Relaxed surfaces of CaIrO3 (Pnma)

Miller indices refer to the conventional cell with roughly a = 5.6 Å, b = 7.6 Å, c = 5.3 Å. A slab's termination, or an adsorbate's site, needn't be the most stable one. Unless it was free, the lattice is the bulk crystal's, which may come from another functional.

A (010) slab with NH3 added as an adsorbate (Ca16H3Ir16NO48, net moment 11.6 μB), relaxed in r2SCAN with the first 40 atoms held:
84
Lattice="5.2964 5.6316 0 -5.2964 5.6316 0 0 0 28.8284" pbc="T T F"
O -2.275 2.659 6.207
O -0.373 5.475 6.207
O 4.924 5.475 6.207
O -2.275 8.291 6.207
Ca -0.081 3.213 6.426
Ca -2.568 6.029 6.426
Ca 2.729 6.029 6.426
Ca -0.081 8.845 6.426
O 0.982 1.73 7.757
O -3.63 4.546 7.757
O 1.667 4.546 7.757
O 0.982 7.362 7.757
Ir 2.637 2.818 8.157
Ir -5.285 5.633 8.157
Ir 0.012 5.633 8.157
Ir 2.637 8.449 8.157
O -0.976 3.896 8.517
O -1.672 6.712 8.517
O 3.625 6.712 8.517
O -0.976 9.528 8.517
Ca -0.107 2.448 10.089
O 2.075 3.045 10.089
Ca -2.541 5.264 10.089
Ca 2.755 5.264 10.089
O -4.723 5.861 10.089
O 0.573 5.861 10.089
Ca -0.107 8.08 10.089
O 2.075 8.676 10.089
O -1.006 3.922 11.596
O -1.642 6.738 11.596
O 3.654 6.738 11.596
O -1.006 9.554 11.596
Ir 0 0 12.003
Ir -2.648 2.816 12.003
Ir 2.648 2.816 12.003
Ir 0 5.632 12.003
O 1.006 1.709 12.411
O -3.654 4.525 12.411
O 1.642 4.525 12.411
O 1.006 7.341 12.411
O -2.081 2.596 13.908
Ca 0.116 3.177 13.927
O -0.557 5.408 13.919
O 4.728 5.395 13.914
Ca -2.751 5.99 13.915
Ca 2.542 5.99 13.92
O -2.092 8.219 13.915
Ca 0.102 8.801 13.924
O 1.015 1.685 15.423
O -3.652 4.503 15.401
O 1.639 4.506 15.419
O 1.022 7.311 15.398
Ir -0.001 5.61 15.844
Ir -2.648 8.42 15.839
Ir 2.655 8.421 15.828
Ir 0.02 11.236 15.829
O -0.999 3.895 16.227
O -1.646 6.712 16.229
O 3.67 6.71 16.2
O -0.995 9.519 16.207
O 2.019 3.061 17.708
Ca 2.784 5.262 17.708
O -4.697 5.811 17.742
O 0.594 5.896 17.724
O 2.026 8.671 17.689
Ca -0.167 2.413 17.763
Ca -2.519 5.258 17.768
Ca -0.18 8.103 17.786
O -1.255 3.918 19.181
O 3.814 6.747 19.16
O -1.465 6.755 19.19
O -1.297 9.571 19.161
Ir 0.087 5.372 19.613
Ir -2.835 8.174 19.627
Ir 2.454 8.202 19.615
Ir -0.002 11.043 19.661
O 1.341 4.052 20.164
O -4.082 6.881 20.188
O 1.247 6.859 20.165
O 1.341 9.678 20.164
H 3.667 4.911 21.593
N 4.65 5.178 21.612
H -0.098 10.063 22.032
H 4.763 6.03 22.152
